Relaxed surfaces of S2AlGaSe (P-3m1)

Miller indices refer to the conventional cell with roughly a = 3.7 Å, c = 18.4 Å. A slab's termination, or an adsorbate's site, needn't be the most stable one. Unless it was free, the lattice is the bulk crystal's, which may come from another functional.

A (0001) slab (4 Al, 4 Ga, 8 S and 4 Se atoms), relaxed in r2SCAN+rVV10 with the first 10 atoms held:
20
Lattice="3.6518 0 0 -1.8259 3.1625 0 0 0 47.6146" pbc="T T F"
Se 1.826 1.054 16.26
Ga 0 2.108 17.48
S 0 2.108 19.695
Al 0 0 21.172
S 1.826 1.054 22.262
S 0 2.108 25.353
Al 0 0 26.442
S 1.826 1.054 27.92
Ga 1.826 1.054 30.134
Se 0 2.108 31.355
S 0 2.108 7.02
Al 0 0 8.089
S 1.826 1.054 9.571
Ga 1.826 1.054 11.763
Se 0 2.108 12.943
Se 1.826 1.054 34.672
Ga 0 2.108 35.851
S 0 2.108 38.043
Al 0 0 39.526
S 1.826 1.054 40.594
